Relaxed surfaces of SiZn2S2 (Pmn21)

Miller indices refer to the conventional cell with roughly a = 3.8 Å, b = 38.2 Å, c = 5.4 Å. A slab's termination, or an adsorbate's site, needn't be the most stable one. Unless it was free, the lattice is the bulk crystal's, which may come from another functional.

A (010) slab (16 S, 8 Si and 16 Zn atoms), relaxed in r2SCAN with the first 28 atoms held:
40
Lattice="3.8164 0 0 0 5.4141 0 0 0 50.2048" pbc="T T F"
Si 1.908 2.702 12.707
Si 0 1.346 12.804
Si 1.908 3.965 14.68
Si 0 5.313 14.664
Zn 1.908 2.476 16.504
S 0 1.007 16.612
S 1.908 3.653 18.544
Zn 0 4.987 18.513
S 0 0.948 20.406
Zn 1.908 2.296 20.433
S 1.908 3.656 22.329
Zn 0 5.006 22.313
S 0 0.947 24.218
Zn 1.908 2.297 24.226
S 1.908 3.655 26.125
Zn 0 5.004 26.119
S 0 0.947 28.022
Zn 1.908 2.296 28.025
S 1.908 3.654 29.925
Zn 0 5.003 29.922
S 0 0.947 31.823
Zn 1.908 2.296 31.826
S 1.908 3.654 33.726
Zn 0 5.003 33.723
S 0 0.948 35.623
Zn 1.908 2.297 35.628
S 1.908 3.654 37.53
Zn 0 5.004 37.521
S 1.908 3.645 6.925
Zn 0 4.899 7.42
Si 0 1.284 8.901
Si 1.908 2.624 8.884
Si 1.908 4.045 10.774
Si 0 5.409 10.872
S 0 0.926 39.445
Zn 1.908 2.284 39.406
S 1.908 3.657 41.313
Zn 0 5.01 41.415
Zn 1.908 1.928 42.797
S 0 0.867 43.35

A (100) slab (48 S, 24 Si and 48 Zn atoms), relaxed in r2SCAN:
120
Lattice="5.4141 0 0 0 38.1655 0 0 0 23.4811" pbc="T T F"
Si 4.031 2.767 6.694
Si 4.23 37.061 6.669
S 3.613 6.696 6.775
S 3.634 10.529 6.797
S 3.643 14.347 6.828
S 3.646 18.162 6.854
S 3.648 21.977 6.88
S 3.653 25.793 6.905
S 3.664 29.618 6.937
S 3.71 33.423 7.026
Zn 2.704 4.633 7.263
Zn 2.582 8.603 7.335
Si 3.071 0.808 7.374
Zn 2.585 12.432 7.375
Zn 2.587 16.25 7.405
Zn 2.589 20.065 7.431
Zn 2.59 23.88 7.456
Zn 2.596 27.696 7.481
Si 2.913 35.374 7.539
Zn 2.595 31.489 7.575
Si 5.236 2.806 8.684
Zn 4.895 6.672 8.67
Zn 4.922 10.504 8.713
Si 1.256 0.948 8.809
S 0.915 4.779 8.803
S 0.847 8.59 8.825
Zn 4.922 14.33 8.753
Zn 4.923 18.146 8.782
Zn 4.923 21.956 8.81
Zn 4.923 25.757 8.84
Si 5.28 37.218 8.831
S 0.855 12.421 8.863
S 0.86 16.239 8.893
S 0.862 20.051 8.919
S 0.865 23.859 8.945
Zn 4.919 29.536 8.884
S 0.874 27.655 8.973
S 0.872 31.422 9.028
Zn 5.128 33.439 8.97
Si 1.151 35.278 8.997
Si 3.913 2.865 10.639
S 3.575 6.736 10.649
Zn 2.407 4.685 10.682
Zn 2.215 8.627 10.729
S 3.583 10.526 10.686
S 3.584 14.329 10.72
S 3.584 18.137 10.748
Si 2.632 0.899 10.751
Zn 2.22 12.426 10.779
Zn 2.221 16.232 10.814
Zn 2.222 20.041 10.843
S 3.585 21.946 10.774
S 3.587 25.755 10.803
S 3.59 29.562 10.841
Si 3.99 37.142 10.8
Zn 2.222 23.85 10.872
Zn 2.22 27.655 10.911
S 3.649 33.352 10.879
Si 2.54 35.298 10.909
Zn 2.211 31.449 10.972
Zn 4.919 6.717 12.509
Si 5.247 2.868 12.572
S 0.942 4.814 12.602
S 0.883 8.603 12.64
Zn 4.927 10.51 12.57
Zn 4.929 14.316 12.609
Zn 4.929 18.124 12.638
Si 1.283 1.024 12.682
S 0.88 12.41 12.678
S 0.877 16.219 12.707
S 0.877 20.028 12.733
Zn 4.928 21.933 12.667
Zn 4.927 25.739 12.702
Si 5.339 37.266 12.73
S 0.877 23.836 12.761
S 0.876 27.639 12.795
Zn 4.922 29.538 12.752
S 0.868 31.429 12.832
Zn 5.114 33.481 12.799
Si 1.206 35.301 12.842
Si 3.858 2.888 14.484
Zn 2.421 4.727 14.511
S 3.579 6.743 14.453
S 3.581 10.51 14.508
S 3.572 14.307 14.536
Si 2.573 0.947 14.65
Zn 2.212 8.63 14.597
Zn 2.216 12.408 14.641
S 3.569 18.114 14.562
S 3.567 21.927 14.588
S 3.562 25.745 14.618
Zn 2.216 16.21 14.671
Zn 2.216 20.02 14.699
Zn 2.215 23.835 14.729
S 3.554 29.575 14.656
S 3.622 33.386 14.678
Si 3.963 37.217 14.673
Zn 2.215 27.661 14.768
Zn 2.188 31.494 14.811
Si 2.529 35.36 14.797
Si 0.206 2.792 15.942
Zn 5.302 6.677 15.906
Zn 5.303 10.469 16
Zn 5.298 14.286 16.026
Zn 5.296 18.101 16.05
Zn 5.294 21.916 16.076
Zn 5.292 25.733 16.106
Zn 5.289 29.562 16.146
Si 0.364 37.358 16.107
Zn 5.411 33.533 16.218
S 1.002 4.743 16.455
S 0.957 8.547 16.544
S 0.946 12.373 16.576
S 0.941 16.189 16.601
S 0.939 20.004 16.627
S 0.936 23.819 16.653
S 0.927 27.637 16.684
S 0.906 31.47 16.706
Si 1.523 1.105 16.812
Si 1.324 35.398 16.787

A (010) slab (16 S, 8 Si and 16 Zn atoms), relaxed in r2SCAN with the first 28 atoms held:
40
Lattice="3.8164 0 0 0 5.4141 0 0 0 50.209" pbc="T T F"
S 1.908 3.654 12.675
Zn 0 5.003 12.672
S 0 0.948 14.571
Zn 1.908 2.297 14.577
S 1.908 3.654 16.479
Zn 0 5.004 16.47
S 0 0.949 18.367
Zn 1.908 2.299 18.383
S 1.908 3.655 20.29
Zn 0 5.003 20.263
S 0 0.946 22.152
Zn 1.908 2.28 22.183
S 1.908 3.714 24.084
Zn 0 5.183 24.192
Si 0 1.258 26.016
Si 1.908 2.606 26.033
Si 1.908 4.054 27.892
Si 0 5.409 27.989
Si 1.908 2.702 29.821
Si 0 1.346 29.918
Si 1.908 3.965 31.794
Si 0 5.313 31.777
Zn 1.908 2.476 33.618
S 0 1.007 33.726
Zn 0 4.987 35.627
S 1.908 3.653 35.658
S 0 0.948 37.52
Zn 1.908 2.296 37.547
S 0 0.865 6.851
Zn 1.908 1.926 7.404
Zn 0 5.008 8.785
S 1.908 3.655 8.888
S 0 0.927 10.753
Zn 1.908 2.285 10.797
Zn 0 4.993 39.403
S 1.908 3.636 39.461
S 0 0.949 41.315
Zn 1.908 2.302 41.428
Zn 0 4.634 42.801
S 1.908 3.575 43.36

A (110) slab (48 S, 24 Si and 48 Zn atoms), relaxed in r2SCAN:
120
Lattice="5.4141 0 0 0 38.3558 0 0 0 25.8936" pbc="T T F"
S 1.043 9.061 7.076
S 1.004 12.825 7.429
S 3.625 33.873 7.712
Si 4.231 37.553 7.744
Zn 4.979 7.723 7.842
Zn 5.348 10.924 7.842
S 0.969 16.568 7.804
Si 4.235 2.954 8.151
Zn 5.313 14.64 8.196
S 0.956 20.332 8.179
Si 2.962 35.706 8.357
Zn 5.305 18.395 8.561
S 0.939 24.102 8.554
Si 3.11 0.983 8.686
Zn 5.296 22.163 8.933
S 0.916 27.871 8.919
S 3.447 6.775 8.982
Zn 2.575 4.235 9.139
Zn 2.237 8.773 9.131
S 0.935 31.623 9.232
S 3.607 10.671 9.288
Zn 5.281 25.939 9.304
Zn 2.24 12.591 9.383
Zn 5.184 33.609 9.426
Zn 5.257 29.738 9.631
S 3.595 14.461 9.671
Zn 2.228 16.366 9.736
Si 1.155 35.498 9.784
Si 5.301 37.477 9.904
S 3.584 18.238 10.043
Zn 2.223 20.143 10.101
Si 1.297 0.993 10.172
Si 5.187 2.798 10.304
S 3.574 22.017 10.418
Zn 2.216 23.929 10.467
S 0.898 4.769 10.64
S 3.554 25.806 10.791
Zn 2.207 27.744 10.818
Zn 4.889 6.636 10.909
S 0.847 8.567 10.978
S 3.533 29.625 11.133
Zn 2.17 31.611 11.136
Zn 4.931 10.473 11.259
S 0.892 12.368 11.31
S 3.659 33.412 11.462
Zn 4.945 14.257 11.597
S 0.892 16.157 11.684
Si 2.542 35.331 11.694
Si 3.997 37.174 11.85
Zn 4.941 18.04 11.957
Si 2.626 0.706 12.112
S 0.889 19.938 12.058
Si 3.917 2.652 12.271
Zn 4.939 21.822 12.322
S 0.883 23.72 12.433
Zn 2.392 4.438 12.56
Zn 4.93 25.61 12.675
S 3.569 6.498 12.766
S 0.861 27.507 12.795
Zn 2.21 8.365 12.904
Zn 4.917 29.421 12.989
S 3.568 10.28 13.098
S 0.862 31.288 13.127
Zn 2.223 12.176 13.218
Zn 5.099 33.348 13.333
S 3.59 14.066 13.461
Zn 2.232 15.964 13.572
Si 1.21 35.134 13.623
S 3.596 17.849 13.835
Si 5.333 37.081 13.782
Zn 2.234 19.746 13.936
Si 1.29 0.612 14.044
Si 5.249 2.455 14.2
S 3.599 21.63 14.21
Zn 2.238 23.529 14.297
S 0.952 4.374 14.432
S 3.599 25.418 14.584
Zn 2.224 27.313 14.635
Zn 4.877 6.176 14.758
S 0.826 8.161 14.76
S 3.554 29.22 14.915
Zn 2.182 31.15 14.985
Zn 4.914 10.042 15.075
S 0.847 11.98 15.103
S 3.605 33.017 15.254
Zn 4.923 13.857 15.427
S 0.867 15.769 15.475
Si 2.48 34.988 15.589
Si 4.004 36.793 15.721
Zn 4.93 17.643 15.792
S 0.877 19.549 15.851
Si 2.594 0.309 15.99
Si 3.862 2.289 16.11
Zn 4.935 21.42 16.158
S 0.888 23.326 16.222
Zn 2.55 8.049 16.263
Zn 2.477 4.177 16.468
Zn 4.947 25.195 16.511
Zn 2.574 11.847 16.589
S 0.9 27.115 16.605
S 3.642 6.163 16.661
Zn 4.944 29.014 16.763
Zn 5.282 33.552 16.755
S 0.74 31.011 16.911
S 3.623 9.916 16.975
Zn 2.589 15.624 16.961
Si 0.403 36.803 17.208
S 3.646 13.685 17.34
Zn 2.598 19.391 17.332
Si 0.255 2.08 17.536
S 3.663 17.454 17.715
Zn 2.606 23.146 17.697
Si 1.528 34.833 17.742
S 3.676 21.218 18.09
Zn 2.641 26.862 18.051
Zn 2.272 30.063 18.051
Si 1.524 0.233 18.15
S 0.918 3.914 18.182
S 3.711 24.961 18.465
S 3.75 28.725 18.817

A (120) slab (48 S, 24 Si and 48 Zn atoms), relaxed in r2SCAN with the first 60 atoms held:
120
Lattice="5.4141 0 0 0 38.9213 0 0 0 28.144" pbc="T T F"
Si 2.702 1.273 11.445
Zn 5.003 30.447 11.442
Zn 5.006 11.066 11.458
Zn 2.296 20.768 11.452
Si 3.965 3.207 11.832
S 0.947 12.934 11.831
S 3.654 22.632 11.825
S 0.946 32.3 11.812
Zn 2.476 4.996 12.19
Zn 5.004 14.798 12.204
Zn 2.297 24.497 12.198
Zn 5.183 34.3 12.212
S 3.653 6.996 12.59
S 0.947 16.664 12.577
S 3.654 26.362 12.571
Si 1.258 36.088 12.57
Zn 5.003 18.527 12.95
Zn 2.299 28.23 12.944
Zn 2.296 8.849 12.96
Si 5.409 38.023 12.957
Si 1.346 0.993 13.335
S 3.656 10.707 13.332
S 0.947 20.391 13.323
S 3.655 30.099 13.318
Si 5.313 2.817 13.7
Zn 2.297 12.568 13.704
Zn 5.003 22.255 13.695
Zn 2.28 31.956 13.689
S 1.007 4.728 14.082
S 3.655 14.43 14.076
S 0.948 24.117 14.068
S 3.714 33.82 14.062
Zn 2.296 16.292 14.449
Zn 5.004 25.979 14.44
Si 2.606 35.73 14.444
Zn 4.987 6.591 14.455
S 0.948 8.448 14.826
S 3.654 18.156 14.821
S 0.949 27.84 14.812
Si 4.054 37.554 14.809
Si 2.702 0.524 15.187
Zn 5.006 10.318 15.2
Zn 2.296 20.02 15.194
Zn 5.003 29.699 15.184
Si 3.965 2.459 15.574
S 0.947 12.185 15.573
S 3.654 21.883 15.567
S 0.946 31.551 15.554
Zn 2.476 4.247 15.932
Zn 5.004 14.05 15.946
Zn 2.297 23.749 15.94
Zn 5.183 33.551 15.954
S 3.653 6.247 16.332
S 0.947 15.915 16.319
S 3.654 25.613 16.313
Si 1.258 35.34 16.312
Zn 2.296 8.1 16.702
Zn 5.003 17.779 16.692
Zn 2.299 27.481 16.686
Si 5.409 37.274 16.699
S 1.122 10.087 7.217
Si 4.36 3.896 7.691
Zn 5.055 8.674 7.829
S 1.071 13.787 7.983
Zn 0.003 11.847 8.164
Si 3.526 1.887 8.468
Zn 2.517 4.894 8.713
S 1.028 17.465 8.733
S 3.529 7.595 8.843
Si 5.06 0.205 8.929
Zn 5.363 15.508 8.905
Zn 2.325 9.55 9.229
Si 1.419 1.661 9.516
S 1.061 21.158 9.513
S 3.663 11.462 9.566
Zn 5.372 19.215 9.653
Si 5.293 3.433 9.851
Zn 2.28 13.337 9.921
S 3.64 15.186 10.349
S 1.065 24.877 10.26
S 3.826 34.677 10.303
S 0.993 5.479 10.354
Zn 5.401 22.923 10.388
Zn 2.267 17.061 10.647
Zn 4.969 7.286 10.741
S 0.969 28.644 10.99
Si 4.114 38.407 10.973
S 0.931 9.207 11.054
S 3.642 18.897 11.1
Zn 5.396 26.658 11.097
Si 2.996 36.37 11.075
Si 0.344 1.995 17.006
Zn 2.688 11.882 17.043
S 0.937 19.659 17.048
S 3.624 29.343 17.097
S 3.679 9.905 17.162
Si 1.581 0.039 17.294
Zn 2.235 31.226 17.379
Zn 4.972 21.481 17.493
S 1.124 3.725 17.78
Zn 2.694 15.615 17.753
S 0.93 23.373 17.8
S 3.773 13.67 17.887
S 3.544 33.037 17.909
Zn 4.975 25.203 18.223
Si 2.502 35.096 18.28
Zn 2.666 19.324 18.492
Si 4.707 36.037 18.491
S 3.768 17.39 18.633
S 0.936 27.108 18.586
Zn 4.962 28.96 18.939
Zn 2.652 23.03 19.241
S 0.756 30.95 19.307
Zn 5.381 33.32 19.337
S 3.736 21.088 19.413
Zn 2.673 26.688 19.993
Si 0.891 35.309 20.067
S 3.766 24.772 20.166
Zn 2.309 29.903 20.335
S 3.771 28.477 20.951
